Relaxed point defects in NiGe2 (Cmce)

Each is one defect in a periodic cell, named by the atoms that it adds and removes. Nearby atoms may have rearranged, and its site needn't be the most stable one. Unless it was free, the lattice is the bulk crystal's, which may come from another functional.

One Ni vacancy (Ge48Ni23), relaxed in r2SCAN:
71
Lattice="10.806 0 0 -5.403 8.6094 5.7306 0 17.2188 22.9225" pbc="T T T"
Ni 9.663 0 0
Ge 5.417 0.889 0.902
Ge 2.65 1.338 1.403
Ge 8.123 1.39 1.421
Ni 1.245 2.877 2.87
Ni 9.549 2.866 2.862
Ge -0.006 4.852 3.762
Ge 2.704 4.337 4.302
Ge 8.106 4.347 4.288
Ge 5.401 4.861 4.846
Ni -1.245 5.745 5.712
Ni 1.256 5.739 5.735
Ge 5.406 6.665 6.647
Ge 8.087 7.159 7.124
Ge 2.704 7.141 7.164
Ge -0.022 6.613 7.702
Ge 5.434 9.498 7.658
Ni -1.243 8.607 8.604
Ni 1.255 8.603 8.587
Ge 5.402 7.735 9.492
Ge 0.002 10.591 9.496
Ge -2.697 10.077 10.02
Ge 2.696 10.082 10.025
Ge 5.402 10.578 10.546
Ni 4.146 8.609 11.461
Ni 6.655 8.609 11.461
Ni -1.256 11.463 11.463
Ni 1.249 11.491 11.461
Ge 0.013 9.501 12.358
Ge 5.398 12.361 12.353
Ge 2.698 10.02 12.89
Ge 8.107 10.011 12.894
Ge -2.705 12.875 12.897
Ge 2.707 12.899 12.89
Ge -0.003 12.387 13.418
Ni 4.144 11.489 14.319
Ni 6.649 11.462 14.322
Ni -1.259 14.339 14.334
Ni 1.246 14.367 14.331
Ge 5.4 13.441 15.235
Ge 8.11 12.93 15.763
Ge 2.698 12.953 15.756
Ge -2.705 15.808 15.763
Ge 2.704 15.817 15.759
Ge -0.005 13.467 16.3
Ge 5.416 16.327 16.295
Ni 6.652 14.337 17.192
Ni 4.147 14.365 17.19
Ge -0.001 15.25 18.107
Ge 8.099 15.746 18.628
Ge 2.706 15.751 18.634
Ge 5.405 15.238 19.157
Ge -0.001 18.094 19.161
Ni 4.16 17.221 20.05
Ni 6.658 17.225 20.066
Ge 0.031 16.33 20.995
Ge 5.381 19.215 20.951
Ge -2.699 18.687 21.489
Ge 2.684 18.67 21.53
Ge 0.003 19.164 22.006
Ni 4.158 20.083 22.941
Ni 6.659 20.09 22.918
Ge -0.002 20.967 23.807
Ge -2.699 21.491 24.351
Ge 2.703 21.481 24.365
Ge 5.397 20.977 24.891
Ni -4.158 22.952 25.784
Ni 4.146 22.962 25.792
Ge 2.72 24.438 27.232
Ge -2.753 24.49 27.25
Ge 0.014 24.939 27.751

One Ge vacancy (Ge47Ni24), relaxed in r2SCAN:
71
Lattice="10.806 0 0 -5.403 8.6094 5.7306 0 17.2188 22.9225" pbc="T T T"
Ge 5.168 0.94 0.939
Ge 8.105 1.389 1.433
Ni 1.194 2.945 2.934
Ni 9.527 2.855 2.867
Ge -0.031 4.873 3.784
Ge 2.692 4.334 4.305
Ge 8.095 4.336 4.295
Ge 5.389 4.84 4.823
Ni -1.264 5.76 5.743
Ni 1.246 5.759 5.75
Ge 5.403 6.631 6.617
Ge 2.702 7.171 7.163
Ge 8.105 7.328 7.163
Ge 0 6.631 7.709
Ge 5.638 9.55 7.657
Ni 1.274 8.616 8.603
Ni -1.201 8.539 8.654
Ge 5.421 7.762 9.459
Ge -0.033 10.573 9.475
Ge -2.719 10.065 9.861
Ge 2.698 10.068 10.03
Ge 5.393 10.596 10.57
Ni -1.26 11.46 11.449
Ni 6.665 8.636 11.45
Ni 1.255 11.489 11.462
Ge 0.002 9.5 12.364
Ge 5.388 12.375 12.373
Ge 2.702 10.01 12.894
Ge 8.105 10.024 12.894
Ge -2.702 12.875 12.894
Ge 2.702 12.948 12.894
Ge 0.015 12.375 13.415
Ni 4.148 11.489 14.326
Ni 6.663 11.46 14.339
Ni -1.246 14.368 14.307
Ni 1.264 14.369 14.314
Ge 5.417 13.45 15.234
Ge 2.711 12.946 15.762
Ge 8.114 12.943 15.752
Ge -2.69 15.807 15.762
Ge 2.702 15.815 15.764
Ge 0.031 13.483 16.273
Ge 5.426 16.315 16.314
Ni 4.154 14.338 17.211
Ni 6.66 14.328 17.204
Ni -1.25 17.203 17.195
Ge 0.011 15.245 18.08
Ge 8.105 15.684 18.625
Ge 2.702 15.764 18.625
Ge 5.392 15.245 19.169
Ge -0.002 18.109 19.155
Ni 4.141 17.245 20.068
Ni 6.653 17.203 20.054
Ge -0.023 16.315 20.935
Ge 5.413 19.205 20.948
Ge -2.698 18.678 21.488
Ge 2.719 18.674 21.658
Ge 0.033 19.183 22.043
Ni 9.532 17.225 22.915
Ni 6.682 20.074 22.921
Ni 4.209 20.164 22.854
Ge 0.02 20.955 23.839
Ge 2.702 21.334 24.355
Ge -2.702 21.476 24.355
Ge 5.383 20.955 24.871
Ni -4.154 22.948 25.769
Ni 4.146 22.937 25.776
Ge -2.702 24.424 27.216
Ge 2.69 24.417 27.218
Ge -0.018 24.981 27.79
Ni -4.202 25.758 28.595
